Relaxed structures: Fm-3m Cu(111) on Fm-3m Co2MnSi(111)

7 cells of Cu(111) on 3 of Co2MnSi(111), with [12-3] along [1-21]; the film is strained by +2.2% and +2.2% in the plane and −1.5% along its normal. The learned potential PET-MAD placed the film on the substrate, for up to three pairs of terminations. DFT then relaxed up to 6 Å on each side of the interface, with the rest of the substrate held and the rest of the film rigid, and the same atoms of each slab alone.

The interface (Co24Cu42Mn12Si12), relaxed in r2SCAN+rVV10:
90
Lattice="0 6.8255 0 -5.9111 -3.4128 0 0 0 38.4" pbc="T T F"
Si -3.941 -2.275 7.367
Si -1.97 1.138 7.367
Si 0 4.55 7.367
Co -1.97 -1.138 8.172
Co -3.941 2.275 8.172
Co 0 2.275 8.172
Mn -3.941 0 8.976
Mn 0 0 8.976
Mn -1.97 3.413 8.976
Co -3.941 -2.275 9.78
Co -1.97 1.138 9.78
Co 0 4.55 9.78
Si -1.97 -1.138 10.585
Si -3.941 2.275 10.585
Si 0 2.275 10.585
Co -3.941 0 11.389
Co 0 0 11.389
Co -1.97 3.413 11.389
Mn -3.941 -2.275 12.194
Mn -1.97 1.138 12.194
Mn 0 4.55 12.194
Co -1.97 -1.138 12.998
Co -3.941 2.275 12.998
Co 0 2.275 12.998
Si -3.941 0 13.802
Si 0 0 13.802
Si -1.97 3.413 13.802
Co -3.942 -2.275 14.609
Co -1.971 1.138 14.603
Co -0.001 4.551 14.613
Mn -5.91 -1.137 15.411
Mn -1.973 -1.139 15.411
Mn -3.943 2.278 15.411
Co -3.948 -0.001 16.2
Co -5.91 3.411 16.199
Co -1.971 3.419 16.2
Si -1.974 1.139 16.981
Si -3.943 -2.274 17.063
Si -0.002 4.552 17.062
Co -1.972 -1.125 17.799
Co -3.934 2.271 17.799
Co -0.011 2.271 17.798
Mn -3.965 -0.015 18.608
Mn -5.891 3.406 18.607
Mn -1.977 3.441 18.608
Co -1.975 1.14 19.293
Co -3.946 -2.274 19.51
Co -0.005 4.553 19.523
Cu -1.896 -1.055 20.335
Cu -3.914 2.168 20.337
Cu -0.111 2.303 20.332
Cu -3.986 -0.191 21.09
Cu -5.73 3.473 21.091
Cu -2.116 3.545 21.089
Cu -1.975 1.141 21.617
Cu -0.002 4.552 22.141
Cu -5.179 -1.434 22.851
Cu -4.06 3.059 22.852
Cu -2.602 5.19 22.855
Cu -0.768 -0.066 23.243
Cu -3.623 0.685 23.243
Cu -1.539 2.792 23.243
Cu -3.96 -2.269 24.945
Cu -2.333 -0.297 25.085
Cu -4.936 0.086 25.061
Cu -0.566 1.56 25.085
Cu -3.057 2.166 25.082
Cu -5.507 2.533 25.068
Cu -1.433 4.223 25.066
Cu -5.36 -2.758 27.08
Cu -3.671 -0.807 27.08
Cu -1.983 1.143 27.08
Cu -4.516 1.63 27.08
Cu -0.294 3.093 27.08
Cu -2.827 3.58 27.08
Cu -1.138 5.53 27.08
Cu -5.084 -1.302 29.086
Cu -0.862 0.161 29.086
Cu -3.395 0.648 29.086
Cu -1.706 2.598 29.086
Cu -4.239 3.086 29.086
Cu -0.017 4.548 29.086
Cu -2.55 5.036 29.086
Cu -3.957 -2.276 31.08
Cu -2.269 -0.326 31.08
Cu -4.802 0.161 31.08
Cu -0.58 1.624 31.08
Cu -3.113 2.112 31.08
Cu -5.646 2.599 31.08
Cu -1.424 4.062 31.08

The strained slab of Fm-3m Cu(111) alone (Cu42), relaxed in r2SCAN+rVV10:
42
Lattice="0 6.8255 0 -5.9111 -3.4128 0 0 0 23.04" pbc="T T F"
Cu -5.357 -2.767 6.52
Cu -3.668 -0.817 6.52
Cu -1.979 1.133 6.52
Cu -4.512 1.62 6.52
Cu -0.29 3.083 6.52
Cu -2.824 3.571 6.52
Cu -1.135 5.521 6.52
Cu -5.076 -1.305 8.513
Cu -0.854 0.157 8.513
Cu -3.387 0.645 8.513
Cu -1.698 2.595 8.513
Cu -4.232 3.083 8.513
Cu -0.009 4.545 8.513
Cu -2.543 5.033 8.513
Cu -3.952 -2.281 10.516
Cu -2.263 -0.331 10.516
Cu -4.796 0.157 10.516
Cu -0.574 1.619 10.516
Cu -3.107 2.107 10.516
Cu -5.641 2.594 10.516
Cu -1.418 4.057 10.516
Cu -5.359 -2.768 12.521
Cu -3.67 -0.818 12.521
Cu -1.981 1.132 12.521
Cu -4.514 1.619 12.521
Cu -0.292 3.082 12.521
Cu -2.825 3.57 12.521
Cu -1.136 5.52 12.521
Cu -5.082 -1.313 14.526
Cu -0.86 0.15 14.526
Cu -3.393 0.637 14.526
Cu -1.704 2.587 14.526
Cu -4.238 3.075 14.526
Cu -0.015 4.538 14.526
Cu -2.549 5.025 14.526
Cu -2.267 -0.337 16.52
Cu -4.8 0.151 16.52
Cu -0.578 1.613 16.52
Cu -3.111 2.101 16.52
Cu -5.644 2.588 16.52
Cu -1.422 4.051 16.52
Cu -3.956 4.538 16.52

The interface (Co24Cu42Mn12Si12), relaxed in r2SCAN+rVV10:
90
Lattice="0 6.8255 0 -5.9111 -3.4128 0 0 0 38.4" pbc="T T F"
Co -3.941 0 7.236
Co 0 0 7.236
Co -1.97 3.413 7.236
Si -3.941 -2.275 8.04
Si -1.97 1.138 8.04
Si 0 4.55 8.04
Co -1.97 -1.138 8.844
Co -3.941 2.275 8.844
Co 0 2.275 8.844
Mn -3.941 0 9.649
Mn 0 0 9.649
Mn -1.97 3.413 9.649
Co -3.941 -2.275 10.453
Co -1.97 1.138 10.453
Co 0 4.55 10.453
Si -1.97 -1.138 11.258
Si -3.941 2.275 11.258
Si 0 2.275 11.258
Co -3.941 0 12.062
Co 0 0 12.062
Co -1.97 3.413 12.062
Mn -3.941 -2.275 12.866
Mn -1.97 1.138 12.866
Mn 0 4.55 12.866
Co -1.97 -1.138 13.671
Co -3.941 2.275 13.671
Co 0 2.275 13.671
Si -3.932 -0.004 14.466
Si 0 0.008 14.466
Si -1.977 3.407 14.466
Co 0 4.55 15.243
Co -3.942 -2.275 15.284
Co -1.971 1.138 15.293
Mn -3.946 2.265 16.097
Mn -0.007 2.285 16.096
Mn -1.96 5.689 16.096
Co -5.906 -3.391 16.89
Co -3.925 -0.015 16.891
Co -1.992 3.407 16.89
Si -0.002 4.552 17.554
Si -3.943 -2.274 17.656
Si -1.972 1.139 17.736
Co -4.061 2.129 18.547
Co -0.071 2.452 18.543
Co -1.786 5.662 18.545
Mn -5.761 -3.17 19.289
Mn -3.814 -0.251 19.29
Mn -2.255 3.427 19.288
Cu -0.001 4.551 20.414
Cu -5.12 -1.358 21.113
Cu -4.142 3.067 21.11
Cu -2.555 5.117 21.109
Cu -0.955 0.074 21.349
Cu -3.388 0.792 21.346
Cu -1.552 2.542 21.343
Cu -3.939 -2.275 23.156
Cu -4.849 0.143 23.164
Cu -5.575 2.553 23.167
Cu -1.39 4.13 23.162
Cu -2.319 -0.321 23.286
Cu -0.531 1.564 23.285
Cu -3.055 2.171 23.284
Cu -5.324 -2.783 25.239
Cu -3.699 -0.814 25.239
Cu -4.501 1.617 25.22
Cu -0.299 3.099 25.218
Cu -2.806 3.619 25.236
Cu -1.116 5.543 25.22
Cu -1.973 1.145 25.27
Cu -5.064 -1.291 27.253
Cu -0.842 0.171 27.253
Cu -3.376 0.659 27.253
Cu -5.909 1.146 27.253
Cu -1.687 2.609 27.253
Cu -4.22 3.096 27.253
Cu -2.531 5.046 27.253
Cu -3.944 -2.274 29.259
Cu -2.255 -0.323 29.259
Cu -4.788 0.164 29.259
Cu -0.566 1.627 29.259
Cu -3.099 2.114 29.259
Cu -5.632 2.602 29.259
Cu -1.41 4.064 29.259
Cu -5.351 -2.76 31.253
Cu -3.662 -0.81 31.253
Cu -1.973 1.14 31.253
Cu -4.506 1.628 31.253
Cu -0.284 3.09 31.253
Cu -2.817 3.578 31.253
Cu -1.128 5.528 31.253

The interface (Co24Cu42Mn12Si12), relaxed in r2SCAN+rVV10:
90
Lattice="0 6.8255 0 -5.9111 -3.4128 0 0 0 38.4" pbc="T T F"
Co -3.941 -2.275 7.234
Co -1.97 1.138 7.234
Co 0 4.55 7.234
Mn -1.97 -1.138 8.039
Mn -3.941 2.275 8.039
Mn 0 2.275 8.039
Co -3.941 0 8.843
Co 0 0 8.843
Co -1.97 3.413 8.843
Si -3.941 -2.275 9.648
Si -1.97 1.138 9.648
Si 0 4.55 9.648
Co -1.97 -1.138 10.452
Co -3.941 2.275 10.452
Co 0 2.275 10.452
Mn -3.941 0 11.256
Mn 0 0 11.256
Mn -1.97 3.413 11.256
Co -3.941 -2.275 12.061
Co -1.97 1.138 12.061
Co 0 4.55 12.061
Si -1.97 -1.138 12.865
Si -3.941 2.275 12.865
Si 0 2.275 12.865
Co -3.941 0 13.67
Co 0 0 13.67
Co -1.97 3.413 13.67
Mn -3.944 -2.276 14.465
Mn -5.909 1.135 14.465
Mn -1.969 1.141 14.463
Co -1.97 -1.138 15.284
Co -3.941 2.275 15.301
Co 0 2.275 15.308
Si -3.938 0.003 16.075
Si -5.91 3.408 16.078
Si -1.975 3.415 16.078
Co -3.955 -2.274 16.858
Co -5.906 1.126 16.859
Co -1.963 1.148 16.854
Mn -1.968 5.686 17.713
Mn -3.94 2.276 17.795
Mn -0.003 2.275 17.811
Co -3.884 0.024 18.547
Co -2.019 3.449 18.569
Co -0.004 6.763 18.567
Si -4.015 -2.195 19.106
Si -1.873 1.157 19.102
Si -0.018 4.449 19.11
Cu -1.978 -1.107 20.389
Cu -4.539 -0.556 20.886
Cu -0.227 0.85 20.889
Cu -1.166 3.235 20.902
Cu -2.896 1.306 21.073
Cu -5.359 1.915 21.076
Cu -3.594 3.742 21.098
Cu -3.373 -1.516 22.941
Cu -1.653 0.319 22.931
Cu -0.008 2.313 22.937
Cu -0.923 4.736 22.932
Cu -4.276 0.855 23.028
Cu -2.524 2.763 23.037
Cu -5.059 3.323 23.036
Cu -4.792 -2.041 24.999
Cu -3.101 -0.103 24.993
Cu -5.675 0.366 24.997
Cu -1.404 1.808 25
Cu -3.958 2.32 25.03
Cu -2.283 4.275 24.993
Cu -0.578 6.204 24.992
Cu -1.984 -1.092 27.02
Cu -4.518 -0.604 27.02
Cu -0.295 0.858 27.02
Cu -2.829 1.346 27.02
Cu -5.362 1.833 27.02
Cu -1.14 3.296 27.02
Cu -3.673 3.783 27.02
Cu -3.397 -1.587 29.025
Cu -1.708 0.364 29.025
Cu -4.241 0.851 29.025
Cu -0.019 2.314 29.025
Cu -2.552 2.801 29.025
Cu -5.085 3.289 29.025
Cu -0.863 4.752 29.025
Cu -4.803 -2.073 31.019
Cu -3.115 -0.123 31.019
Cu -5.648 0.364 31.019
Cu -1.426 1.827 31.019
Cu -3.959 2.315 31.019
Cu -2.27 4.265 31.019
Cu -0.581 6.215 31.019
